Relaxed crystal structures

Hf3Tc2Pt (P4/mmm), relaxed in r2SCAN:
{"group": "P4/mmm", "cell": {"a": 3.291, "c": 9.678}, "sites": [["Hf", "1a", 0, 0, 0], ["Hf", "2g", 0, 0, 0.3258], ["Tc", "2h", 0.5, 0.5, 0.1711], ["Pt", "1d", 0.5, 0.5, 0.5]]}

Hf3Tc2Pd (P4/mmm), relaxed in r2SCAN:
{"group": "P4/mmm", "cell": {"a": 3.285, "c": 9.728}, "sites": [["Hf", "1a", 0, 0, 0], ["Hf", "2g", 0, 0, 0.3239], ["Tc", "2h", 0.5, 0.5, 0.1712], ["Pd", "1d", 0.5, 0.5, 0.5]]}

Hf2TcRh (P4/mmm), relaxed in r2SCAN:
{"group": "P4/mmm", "cell": {"a": 3.26, "c": 6.452}, "sites": [["Hf", "2g", 0, 0, 0.2441], ["Tc", "1c", 0.5, 0.5, 0], ["Rh", "1d", 0.5, 0.5, 0.5]]}

Hf3Tc2Pd (P4/mmm), relaxed in PBEsol:
{"group": "P4/mmm", "cell": {"a": 3.261, "c": 9.65}, "sites": [["Hf", "1a", 0, 0, 0], ["Hf", "2g", 0, 0, 0.3244], ["Tc", "2h", 0.5, 0.5, 0.1708], ["Pd", "1d", 0.5, 0.5, 0.5]]}
